Relaxed structures: Zn0.5Cd0.5Te/Hg0.1875Zn0.5Cd0.3125Te on Hg0.1875Zn0.5Cd0.3125Te(001)

Each layer is strained to the substrate's lattice, and an alloy is one quasirandom cell.

Bulk Zn0.5Cd0.5Te, strained in its (001) plane (Zn0.5Cd0.5Te), relaxed in r2SCAN+rVV10:
{"group": "C2", "cell": {"a": 12.618, "b": 12.618, "c": 12.595, "beta": 90.0}, "sites": [["Cd", "4c", 0.1251, 0.3706, 0.6296], ["Cd", "4c", 0.1252, 0.8793, 0.6301], ["Cd", "4c", 0.1293, 0.6251, 0.8799], ["Cd", "4c", 0.1303, 0.6249, 0.37], ["Te", "2a", 0, 0.2494, 0], ["Te", "2a", 0, 0.7627, 0], ["Te", "2b", 0, 0.2378, 0.5], ["Te", "2b", 0, 0.7495, 0.5], ["Te", "4c", 0.0058, 0.0062, 0.2403], ["Te", "4c", 0.0065, 0.4937, 0.2396], ["Te", "4c", 0.2375, 0.2498, 0.2497], ["Te", "4c", 0.2434, 0.0062, 0.4899], ["Te", "4c", 0.244, 0.9939, 0.9906], ["Te", "4c", 0.2499, 0.2505, 0.7698], ["Zn", "4c", 0.1198, 0.125, 0.3702], ["Zn", "4c", 0.1207, 0.125, 0.8797], ["Zn", "4c", 0.1251, 0.8801, 0.1198], ["Zn", "4c", 0.1251, 0.3699, 0.1205]]}

Bulk Hg0.1875Zn0.5Cd0.3125Te, strained in its (001) plane (5 Cd, 3 Hg, 16 Te and 8 Zn atoms), relaxed in r2SCAN+rVV10:
32
Lattice="8.9223 0 0 0 8.9223 0 0 0 12.5978" pbc="T T T"
Hg 8.882 0.042 0.849
Zn 4.501 4.423 0.846
Zn 8.878 4.416 0.846
Zn 4.508 0.045 0.851
Te 2.23 4.352 2.244
Te 2.349 0.112 2.367
Te 6.688 4.457 2.363
Te 6.577 8.921 2.486
Zn 2.276 2.278 3.87
Zn 6.651 2.271 3.878
Zn 6.646 6.646 3.882
Cd 2.273 6.652 3.876
Te 0.003 2.236 5.252
Te 4.464 2.336 5.389
Te 8.812 6.695 5.373
Te 4.573 6.579 5.509
Cd 4.5 0.036 7.021
Hg 8.868 0.052 7.021
Zn 4.507 4.413 7.022
Hg 8.881 4.419 7.033
Te 2.349 4.456 8.537
Te 6.576 4.352 8.664
Te 2.229 8.917 8.665
Te 6.68 0.114 8.793
Cd 2.268 2.269 10.3
Zn 6.647 2.277 10.297
Cd 2.279 6.643 10.298
Cd 6.653 6.655 10.292
Te 8.811 2.349 11.81
Te 4.57 2.234 11.933
Te 0.003 6.573 11.936
Te 4.468 6.696 12.061

A superlattice of the two layers (18 Cd, 4 Hg, 48 Te and 26 Zn atoms), relaxed in r2SCAN:
96
Lattice="8.9223 0 0 0 8.9223 0 0 0 37.7895" pbc="T T T"
Zn 0 0.049 0.755
Cd 4.444 0.042 0.799
Cd 0.011 4.426 0.773
Cd 4.446 4.415 0.85
Te 6.805 0.112 2.347
Te 2.103 0.002 2.393
Te 6.711 4.352 2.496
Te 2.208 4.467 2.545
Zn 2.184 2.188 3.935
Zn 2.178 6.741 3.95
Zn 6.741 2.183 3.986
Cd 6.736 6.739 3.987
Te 4.449 2.125 5.364
Te 0.017 2.225 5.494
Te 4.339 6.806 5.48
Te 0.121 6.693 5.611
Zn 0.045 0.039 7.016
Zn 4.414 0.048 6.997
Zn 0.051 4.418 7.025
Cd 4.422 4.427 7.012
Te 6.691 0.008 8.399
Te 2.229 0.108 8.531
Te 6.807 4.465 8.532
Te 2.123 4.351 8.661
Zn 2.183 2.179 10.177
Cd 6.745 2.185 10.187
Cd 2.185 6.736 10.178
Cd 6.755 6.75 10.18
Te 4.351 2.205 11.681
Te 0.119 2.111 11.841
Te 4.468 6.706 11.808
Te 0.011 6.823 11.969
Cd 4.404 4.411 13.411
Zn 0.056 0.05 13.518
Cd 4.415 0.04 13.483
Cd 0.056 4.428 13.458
Te 6.786 0.12 15.019
Te 6.671 4.357 15.059
Te 2.146 0.001 15.174
Te 2.254 4.465 15.216
Zn 6.69 2.232 16.606
Cd 6.679 6.709 16.608
Zn 2.235 2.227 16.656
Zn 2.232 6.698 16.673
Te 4.484 2.208 18.119
Te 8.903 2.316 18.081
Te 0.08 6.599 18.196
Te 4.373 6.717 18.24
Zn 4.463 4.422 19.632
Zn 4.46 0.044 19.68
Hg 8.896 0.038 19.746
Zn 8.917 4.416 19.683
Te 2.243 4.355 21.115
Te 6.675 4.458 21.155
Te 2.354 0.105 21.264
Te 6.551 8.919 21.312
Zn 2.28 2.281 22.744
Zn 6.646 2.277 22.708
Zn 6.642 6.639 22.716
Cd 2.275 6.645 22.766
Te 8.913 2.241 24.113
Te 8.797 6.692 24.238
Te 4.475 2.336 24.256
Te 4.587 6.577 24.378
Cd 4.5 0.035 25.898
Hg 8.857 0.057 25.896
Zn 4.511 4.411 25.893
Hg 8.875 4.418 25.914
Te 2.353 4.45 27.414
Te 6.57 4.349 27.55
Te 2.227 8.913 27.551
Te 6.674 0.112 27.688
Cd 2.282 2.268 29.196
Zn 6.643 2.279 29.196
Cd 2.294 6.633 29.193
Cd 6.646 6.647 29.189
Te 8.815 2.364 30.7
Te 0.005 6.551 30.822
Te 4.576 2.245 30.859
Te 4.473 6.679 30.984
Hg 8.875 0.036 32.3
Zn 4.514 0.04 32.363
Zn 4.511 4.421 32.413
Zn 8.875 4.413 32.367
Te 2.325 0.101 33.835
Te 2.21 4.345 33.794
Te 6.718 4.457 33.941
Te 6.607 -0.001 33.98
Zn 2.227 2.229 35.379
Zn 6.701 2.232 35.432
Cd 2.216 6.675 35.39
Zn 6.699 6.688 35.437
Te 4.442 2.254 36.849
Te 0.025 2.144 36.893
Te 4.55 6.666 36.969
Te 8.831 6.79 37.016
